Relaxed structures from a DFT study of C2 adsorbed on Si-terminated Mo3Si(110)

They can include metastable forms and reference structures, such as a clean host or a free molecule. Learned potentials proposed many of the starting structures, and made any amorphous part.

A slab (C2Mo48Si24), relaxed in rev-vdW-DF2 with the first 32 atoms held:
74
Lattice="11.9807 0 0 -3.9936 11.2955 0 0 0 20" pbc="T T F"
Si 5.99 0 6
Si 9.984 1.412 6
Si 1.997 2.824 6
Si 5.99 4.236 6
Si -1.997 5.648 6
Si 1.997 7.06 6
Si 5.99 8.472 6
Si -1.997 9.884 6
Mo 0.499 0.706 6.865
Mo 3.494 0.706 6.865
Mo -0.499 3.53 6.865
Mo 8.486 3.53 6.865
Mo 4.493 6.354 6.865
Mo 7.488 6.354 6.865
Mo 0.499 9.178 6.865
Mo 3.494 9.178 6.865
Mo 7.987 0.706 7.729
Mo 5.99 2.118 7.729
Mo 3.994 3.53 7.729
Mo 1.997 4.942 7.729
Mo 0 6.354 7.729
Mo -1.997 7.766 7.729
Mo 7.987 9.178 7.729
Mo 5.99 10.589 7.729
Mo 1.498 2.118 8.594
Mo 10.483 2.118 8.594
Mo 6.489 4.942 8.594
Mo 9.485 4.942 8.594
Mo 2.496 7.766 8.594
Mo 5.491 7.766 8.594
Mo -1.498 10.589 8.594
Mo 1.498 10.589 8.594
Si 0.015 0.013 9.441
Si 3.991 1.409 9.441
Si 7.989 2.826 9.441
Si -0.014 4.223 9.441
Si 4.005 5.662 9.436
Si 7.983 7.052 9.425
Si 0.004 8.479 9.425
Si 3.983 9.87 9.436
Mo 9.437 0.627 10.304
Mo 6.545 0.773 10.333
Mo 5.436 3.463 10.333
Mo 2.544 3.609 10.304
Mo 1.43 6.275 10.319
Mo -1.442 6.438 10.323
Mo -2.552 9.094 10.323
Mo 6.557 9.256 10.319
Mo 7.993 4.96 11.148
Mo -0.006 10.571 11.148
Mo 2.005 0.713 11.17
Mo 0 2.118 11.163
Mo 9.976 3.524 11.17
Mo 6.006 6.379 11.172
Mo 3.993 7.766 11.154
Mo 1.981 9.152 11.172
Mo 4.456 2.026 12.109
Mo 7.524 2.21 12.109
Mo 0.453 4.874 12.109
Mo 3.519 5.033 12.064
Mo 8.448 7.705 12.113
Mo -0.461 7.827 12.113
Mo 4.468 10.499 12.064
Mo 7.534 10.658 12.109
Si 9.924 1.343 12.691
Si 2.057 2.893 12.691
Si 5.935 4.311 12.739
Si -1.949 5.707 12.693
Si 1.936 6.984 12.695
Si 6.051 8.547 12.696
Si -2.044 9.824 12.693
Si 2.052 11.22 12.739
C 6.038 1.459 13.722
C 5.942 2.777 13.722

A slab (C2Mo48Si24), relaxed in rev-vdW-DF2 with the first 32 atoms held:
74
Lattice="11.9807 0 0 -3.9936 11.2955 0 0 0 20" pbc="T T F"
Si 5.99 0 6
Si 9.984 1.412 6
Si 1.997 2.824 6
Si 5.99 4.236 6
Si -1.997 5.648 6
Si 1.997 7.06 6
Si 5.99 8.472 6
Si -1.997 9.884 6
Mo 0.499 0.706 6.865
Mo 3.494 0.706 6.865
Mo -0.499 3.53 6.865
Mo 8.486 3.53 6.865
Mo 4.493 6.354 6.865
Mo 7.488 6.354 6.865
Mo 0.499 9.178 6.865
Mo 3.494 9.178 6.865
Mo 7.987 0.706 7.729
Mo 5.99 2.118 7.729
Mo 3.994 3.53 7.729
Mo 1.997 4.942 7.729
Mo 0 6.354 7.729
Mo -1.997 7.766 7.729
Mo 7.987 9.178 7.729
Mo 5.99 10.589 7.729
Mo 1.498 2.118 8.594
Mo 10.483 2.118 8.594
Mo 6.489 4.942 8.594
Mo 9.485 4.942 8.594
Mo 2.496 7.766 8.594
Mo 5.491 7.766 8.594
Mo -1.498 10.589 8.594
Mo 1.498 10.589 8.594
Si 0.001 0.012 9.442
Si 3.994 1.406 9.438
Si 7.992 2.841 9.438
Si -0.012 4.222 9.434
Si 4.006 5.658 9.427
Si 0.011 8.479 9.436
Si 3.987 9.871 9.435
Si 7.974 7.038 9.462
Mo 9.422 0.618 10.309
Mo 6.55 0.777 10.313
Mo 2.556 3.612 10.313
Mo 1.443 6.266 10.314
Mo -1.441 6.436 10.319
Mo -2.543 9.111 10.289
Mo 6.548 9.249 10.349
Mo 5.441 3.453 10.362
Mo 5.962 6.378 11.137
Mo 3.967 7.754 11.127
Mo 2.003 0.711 11.158
Mo 0.008 2.124 11.155
Mo 9.978 3.511 11.162
Mo 7.997 4.921 11.185
Mo 1.984 9.179 11.159
Mo -0.002 10.588 11.161
Mo 4.434 2.026 12.115
Mo 7.534 2.14 12.1
Mo 0.466 4.872 12.105
Mo 3.525 4.992 12.076
Mo 8.486 7.639 12.084
Mo -0.455 7.829 12.104
Mo 4.431 10.53 12.116
Mo 7.538 10.668 12.083
Si 6.029 0.049 12.695
Si 9.943 1.338 12.684
Si 2.041 2.885 12.69
Si -1.899 5.677 12.691
Si 1.965 6.994 12.689
Si -2.055 9.807 12.686
Si 5.957 4.051 12.835
Si 5.983 8.654 12.812
C 6.626 5.701 13.158
C 6.724 7.034 13.225

A slab (C2Mo48Si24), relaxed in rev-vdW-DF2 with the first 32 atoms held:
74
Lattice="11.9807 0 0 -3.9936 11.2955 0 0 0 20" pbc="T T F"
Si 5.99 0 6
Si 9.984 1.412 6
Si 1.997 2.824 6
Si 5.99 4.236 6
Si -1.997 5.648 6
Si 1.997 7.06 6
Si 5.99 8.472 6
Si -1.997 9.884 6
Mo 0.499 0.706 6.865
Mo 3.494 0.706 6.865
Mo -0.499 3.53 6.865
Mo 8.486 3.53 6.865
Mo 4.493 6.354 6.865
Mo 7.488 6.354 6.865
Mo 0.499 9.178 6.865
Mo 3.494 9.178 6.865
Mo 7.987 0.706 7.729
Mo 5.99 2.118 7.729
Mo 3.994 3.53 7.729
Mo 1.997 4.942 7.729
Mo 0 6.354 7.729
Mo -1.997 7.766 7.729
Mo 7.987 9.178 7.729
Mo 5.99 10.589 7.729
Mo 1.498 2.118 8.594
Mo 10.483 2.118 8.594
Mo 6.489 4.942 8.594
Mo 9.485 4.942 8.594
Mo 2.496 7.766 8.594
Mo 5.491 7.766 8.594
Mo -1.498 10.589 8.594
Mo 1.498 10.589 8.594
Si 0.004 0.008 9.435
Si 3.99 1.406 9.425
Si 7.995 2.83 9.442
Si -0.008 4.23 9.442
Si 3.997 5.654 9.425
Si 7.983 7.052 9.435
Si 0.01 8.48 9.441
Si 3.984 9.875 9.441
Mo 9.415 0.613 10.316
Mo 5.432 3.455 10.306
Mo 2.555 3.605 10.306
Mo -1.428 6.446 10.316
Mo -2.542 9.083 10.326
Mo 6.536 9.273 10.326
Mo 6.548 0.778 10.351
Mo 1.439 6.283 10.351
Mo 4.029 7.748 11.105
Mo 1.997 9.178 11.1
Mo -0.035 10.608 11.105
Mo 1.977 0.718 11.154
Mo -0.02 2.109 11.165
Mo 9.984 3.53 11.167
Mo 8.007 4.951 11.165
Mo 6.01 6.342 11.154
Mo 4.423 2.078 12.094
Mo 7.535 2.191 12.095
Mo 0.452 4.869 12.095
Mo 3.564 4.982 12.094
Mo 8.462 7.708 12.115
Mo -0.356 7.949 12.149
Mo 4.349 10.406 12.149
Mo 7.512 10.648 12.115
Si 9.903 1.309 12.696
Si 2.026 2.888 12.686
Si 5.961 4.172 12.686
Si -1.916 5.75 12.696
Si 6.027 8.507 12.693
Si -2.033 9.848 12.693
Si 5.96 0.213 12.806
Si 2.027 6.847 12.806
C 1.614 8.602 13.218
C 2.379 9.754 13.218
